Relaxed structures: I-4 ZnGa2Se4(001) on Fm-3m SrO(100)

2 cells of ZnGa2Se4(001) on 5 of SrO(100), with [110] along [01-3]; the film is strained by +4.0% and +4.0% in the plane and −4.3% along its normal. The learned potential PET-MAD placed the film on the substrate, for up to three pairs of terminations. DFT then relaxed up to 6 Å on each side of the interface, with the rest of the substrate held and the rest of the film rigid, and the same atoms of each slab alone.

The interface (16 Ga, 35 O, 32 Se, 35 Sr and 8 Zn atoms), relaxed in r2SCAN+rVV10:
126
Lattice="3.6408 7.2816 0 -7.2816 3.6408 0 0 0 50.4" pbc="T T F"
Sr 0 0 6.686
Sr -3.641 3.641 6.686
Sr 0 3.641 6.686
Sr -3.641 7.282 6.686
Sr 0 7.282 6.686
O -1.821 1.816 6.757
O -5.462 5.457 6.757
O -1.822 5.457 6.757
O 1.819 5.457 6.757
O -1.822 9.098 6.757
O -0.001 0.001 9.237
Sr -1.82 1.822 9.236
O -3.642 3.642 9.237
O -0.001 3.642 9.237
Sr -5.461 5.463 9.236
Sr -1.82 5.463 9.236
Sr 1.821 5.463 9.236
O -3.642 7.283 9.237
O -0.001 7.283 9.237
Sr -1.82 9.104 9.236
Sr 0 0 11.817
O -1.82 1.82 11.817
Sr -3.641 3.641 11.817
Sr 0 3.641 11.817
O -5.461 5.461 11.817
O -1.82 5.461 11.817
O 1.82 5.461 11.817
Sr -3.641 7.282 11.817
Sr 0 7.282 11.817
O -1.82 9.102 11.817
O 0 0 14.392
Sr -1.82 1.82 14.392
O -3.641 3.641 14.392
O 0 3.641 14.392
Sr -5.461 5.461 14.392
Sr -1.82 5.461 14.392
Sr 1.82 5.461 14.392
O -3.641 7.282 14.392
O 0 7.282 14.392
Sr -1.82 9.102 14.392
Sr 0 0 16.966
O -1.82 1.82 16.966
Sr -3.641 3.641 16.966
Sr 0 3.641 16.966
O -5.461 5.461 16.966
O -1.82 5.461 16.966
O 1.82 5.461 16.966
Sr -3.641 7.282 16.966
Sr 0 7.282 16.966
O -1.82 9.102 16.966
Sr -1.812 1.844 19.529
O 0.001 3.64 19.529
Sr 1.813 5.437 19.529
Sr -5.478 5.458 19.528
Sr -1.802 5.463 19.528
Sr -1.82 9.102 19.53
O -3.658 3.615 19.582
O -3.622 7.306 19.582
O -0.02 7.317 19.565
O -3.619 10.886 19.565
O -5.472 5.375 21.935
O -1.808 5.546 21.935
O -1.823 1.841 21.956
O 1.825 5.439 21.956
Sr -0.092 0.099 22.11
Sr -3.491 3.745 22.148
Sr -3.788 7.176 22.147
Sr 0.095 7.181 22.109
Sr 0.001 3.64 22.278
O -1.818 9.101 22.488
Ga -1.818 9.098 24.282
Se -1.871 4.435 25.004
Se -5.405 6.475 25.004
Se 0.059 8.13 25.268
Se -3.695 10.062 25.269
Zn -6.201 4.755 26.518
Zn -1.076 6.155 26.518
Ga -2.642 2.863 26.563
Ga -4.635 8.046 26.564
Se -0.879 1.87 27.908
Se -4.54 3.567 27.937
Se 0.883 5.399 27.908
Se -2.737 7.343 27.938
Ga 1.824 7.274 29.127
Ga -3.637 5.454 29.155
Se -1.754 4.548 30.358
Se -5.521 6.361 30.355
Se -0.06 8.182 30.355
Se -3.575 10.009 30.358
Zn -2.73 2.725 31.746
Ga -6.371 4.546 31.742
Ga -0.91 6.367 31.742
Zn -4.55 8.186 31.746
Se -0.905 1.749 33.133
Se -4.557 3.7 33.134
Se 0.905 5.52 33.134
Se -2.725 7.211 33.133
Ga 0.003 3.634 34.347
Ga -1.817 9.095 34.347
Se -1.881 4.541 35.562
Se -5.395 6.369 35.564
Se 0.066 8.189 35.564
Se -3.701 10.002 35.562
Ga -2.73 2.726 36.948
Ga -4.55 8.187 36.948
Zn -6.371 4.545 36.953
Zn -0.909 6.366 36.953
Se -0.916 1.879 38.34
Se -4.546 3.57 38.34
Se 0.915 5.39 38.34
Se -2.736 7.34 38.34
Ga -3.65 5.458 39.499
Ga 1.824 7.274 39.573
Se -0.099 8.234 40.662
Se -3.534 9.962 40.669
Se -1.734 4.616 40.857
Se -5.544 6.307 40.86
Zn -3.011 2.705 42.22
Ga -6.243 4.289 42.238
Ga -1.034 6.636 42.233
Zn -4.272 8.203 42.216
Ga -0.016 3.641 42.546
Se -0.901 1.717 43.441
Se 0.9 5.554 43.435
Se -4.606 3.581 43.72
Se -2.679 7.319 43.717

The strained slab of I-4 ZnGa2Se4(001) alone (16 Ga, 32 Se and 8 Zn atoms), relaxed in r2SCAN+rVV10:
56
Lattice="3.6408 7.2816 0 -7.2816 3.6408 0 0 0 32" pbc="T T F"
Se -1.78 4.489 6.613
Se -5.494 6.415 6.611
Se 0.089 8.201 6.912
Se -3.719 9.983 6.914
Ga -1.815 9.092 7.859
Ga -2.449 2.86 8.093
Zn -6.399 4.847 8.104
Zn -0.87 6.057 8.104
Ga -4.823 8.041 8.092
Se -4.469 3.569 9.492
Se -2.803 7.335 9.492
Se -0.859 1.92 9.684
Se 0.87 5.341 9.684
Ga -3.633 5.451 10.847
Ga 1.828 7.271 10.761
Se -1.751 4.543 12.011
Se -5.518 6.356 12.008
Se -0.057 8.176 12.008
Se -3.571 10.004 12.011
Zn -2.727 2.719 13.4
Ga -6.368 4.541 13.395
Ga -0.906 6.361 13.395
Zn -4.547 8.181 13.4
Se -0.902 1.744 14.787
Se -4.553 3.694 14.787
Se 0.908 5.514 14.787
Se -2.722 7.205 14.787
Ga 0.007 3.629 16
Ga -1.814 9.09 16
Se -1.877 4.536 17.215
Se -5.392 6.363 17.217
Se 0.069 8.184 17.217
Se -3.698 9.997 17.215
Ga -2.727 2.721 18.601
Zn -6.367 4.54 18.606
Zn -0.906 6.36 18.606
Ga -4.547 8.182 18.601
Se -0.913 1.874 19.993
Se -4.543 3.564 19.993
Se 0.919 5.385 19.993
Se -2.733 7.335 19.993
Ga -3.647 5.453 21.152
Ga 1.828 7.268 21.226
Se -0.096 8.228 22.315
Se -3.53 9.957 22.322
Se -1.731 4.61 22.51
Se -5.541 6.301 22.513
Zn -3.008 2.7 23.873
Ga -6.239 4.284 23.891
Ga -1.03 6.63 23.887
Zn -4.269 8.197 23.869
Ga -0.013 3.635 24.199
Se -0.898 1.712 25.094
Se 0.903 5.549 25.088
Se -4.603 3.575 25.373
Se -2.676 7.314 25.37

The interface (16 Ga, 35 O, 32 Se, 35 Sr and 8 Zn atoms), relaxed in r2SCAN+rVV10:
126
Lattice="3.6408 7.2816 0 -7.2816 3.6408 0 0 0 50.4" pbc="T T F"
Sr 0 0 6.651
O -1.821 1.816 6.722
Sr -3.641 3.641 6.651
Sr 0 3.641 6.651
O -5.462 5.457 6.722
O -1.822 5.457 6.722
O 1.819 5.457 6.722
Sr -3.641 7.282 6.651
Sr 0 7.282 6.651
O -1.822 9.098 6.722
O -0.001 0.001 9.202
Sr -1.82 1.822 9.201
O -3.642 3.642 9.202
O -0.001 3.642 9.202
Sr -5.461 5.463 9.201
Sr -1.82 5.463 9.201
Sr 1.821 5.463 9.201
O -3.642 7.283 9.202
O -0.001 7.283 9.202
Sr -1.82 9.104 9.201
Sr 0 0 11.782
O -1.82 1.82 11.782
Sr -3.641 3.641 11.782
Sr 0 3.641 11.782
O -5.461 5.461 11.782
O -1.82 5.461 11.782
O 1.82 5.461 11.782
Sr -3.641 7.282 11.782
Sr 0 7.282 11.782
O -1.82 9.102 11.782
O 0 0 14.357
Sr -1.82 1.82 14.357
O -3.641 3.641 14.357
O 0 3.641 14.357
Sr -5.461 5.461 14.357
Sr -1.82 5.461 14.357
Sr 1.82 5.461 14.357
O -3.641 7.282 14.357
O 0 7.282 14.357
Sr -1.82 9.102 14.357
Sr 0 0 16.931
O -1.82 1.82 16.931
Sr -3.641 3.641 16.931
Sr 0 3.641 16.931
O -5.461 5.461 16.931
O -1.82 5.461 16.931
O 1.82 5.461 16.931
Sr -3.641 7.282 16.931
Sr 0 7.282 16.931
O -1.82 9.102 16.931
Sr -1.797 1.843 19.465
O -3.659 3.612 19.506
O 0.023 3.677 19.51
Sr -1.821 5.444 19.469
Sr 1.813 5.448 19.518
Sr -5.47 5.476 19.495
O 0.006 7.29 19.489
Sr -1.828 9.11 19.508
O -3.659 7.334 19.577
O -3.635 10.865 19.566
O -1.793 1.791 21.849
O -1.792 5.522 21.849
O -5.449 5.415 21.887
Sr 0.003 7.321 21.974
Sr 0.052 0.157 22.128
Sr -3.559 3.671 22.125
Sr -3.666 7.075 22.169
Sr -0.181 3.597 22.288
O 1.791 5.591 22.346
O -1.792 9.074 22.297
Ga 1.772 5.633 24.201
Zn -1.644 8.858 24.197
Se -2.17 4.145 24.834
Se -5.461 6.952 24.853
Se 0.161 7.53 25.178
Se -3.445 9.993 25.347
Ga -2.511 2.408 26.286
Ga -4.373 8.015 26.694
Se -0.67 1.566 27.675
Se -4.429 3.237 27.656
Se -2.528 6.938 27.722
Se 0.997 5.261 27.839
Ga 0.128 3.364 29.107
Zn -3.55 5.089 29.082
Zn 2.005 7.097 29.142
Ga -1.679 8.798 29.1
Se -1.682 4.196 30.493
Se -5.333 6.146 30.494
Se 0.128 7.966 30.494
Se -3.502 9.657 30.493
Ga -6.235 4.26 31.707
Ga -0.773 6.081 31.707
Se -0.837 1.526 32.922
Se -4.351 3.354 32.924
Se 1.11 5.174 32.924
Se -2.657 6.987 32.922
Zn 0.134 3.351 34.313
Ga -3.507 5.172 34.308
Ga 1.955 6.993 34.308
Zn -1.686 8.812 34.313
Se -1.693 4.326 35.7
Se -5.323 6.016 35.7
Se 0.139 7.837 35.7
Se -3.513 9.787 35.7
Ga -2.594 2.44 36.913
Ga -4.414 7.901 36.913
Se -0.711 1.534 38.131
Se -4.478 3.347 38.128
Se 0.984 5.167 38.128
Se -2.531 6.995 38.131
Ga 0.192 3.3 39.496
Zn -3.525 5.19 39.489
Zn 1.917 7 39.534
Ga -1.725 8.842 39.547
Se -1.524 4.441 40.805
Se 0.145 8.058 40.884
Se -3.576 9.661 40.895
Se -5.316 6.111 40.973
Ga -6.26 4.202 42.205
Ga -0.527 6.327 42.443
Ga -2.519 3.706 43.018
Zn 0.879 3.647 43.429
Se -4.709 2.936 43.526
Se 1.52 5.809 43.507
Se -0.655 1.924 43.673
Se -2.45 5.983 43.758

The strained slab of I-4 ZnGa2Se4(001) alone (16 Ga, 32 Se and 8 Zn atoms), relaxed in r2SCAN+rVV10:
56
Lattice="3.6408 7.2816 0 -7.2816 3.6408 0 0 0 32" pbc="T T F"
Se 1.459 3.28 6.561
Se 0.541 7.622 6.645
Zn -1.537 8.578 6.765
Se -3.395 9.845 6.803
Se -2.222 4.415 6.855
Ga 0.025 5.031 7.221
Ga -4.324 8.03 8
Ga -2.437 2.379 8.112
Se -0.554 1.525 9.352
Se -4.377 3.248 9.377
Se -2.574 6.989 9.374
Se 1.096 5.222 9.538
Zn -3.522 5.133 10.748
Ga 0.123 3.343 10.801
Zn 2.016 7.166 10.836
Ga -1.698 8.801 10.761
Se -1.683 4.206 12.174
Se -5.334 6.156 12.175
Se 0.127 7.976 12.175
Se -3.503 9.667 12.174
Ga -6.236 4.27 13.387
Ga -0.775 6.091 13.387
Se -0.838 1.536 14.602
Se -4.352 3.364 14.605
Se 1.109 5.184 14.605
Se -2.658 6.997 14.602
Zn 0.133 3.361 15.993
Ga -3.508 5.182 15.989
Ga 1.954 7.003 15.989
Zn -1.687 8.822 15.993
Se -1.694 4.335 17.381
Se -5.324 6.026 17.38
Se 0.137 7.847 17.38
Se -3.514 9.797 17.381
Ga -2.595 2.45 18.594
Ga -4.415 7.911 18.594
Se -0.712 1.543 19.811
Se -4.479 3.357 19.808
Se 0.983 5.177 19.808
Se -2.532 7.005 19.811
Ga 0.191 3.31 21.177
Zn -3.526 5.2 21.169
Zn 1.916 7.01 21.214
Ga -1.726 8.852 21.228
Se -1.525 4.451 22.486
Se 0.144 8.068 22.565
Se -3.577 9.671 22.576
Se -5.317 6.121 22.653
Ga -6.261 4.212 23.886
Ga -0.528 6.337 24.124
Ga -2.52 3.716 24.698
Zn 0.878 3.657 25.11
Se -4.71 2.946 25.206
Se 1.519 5.819 25.188
Se -0.656 1.934 25.353
Se -2.451 5.993 25.439
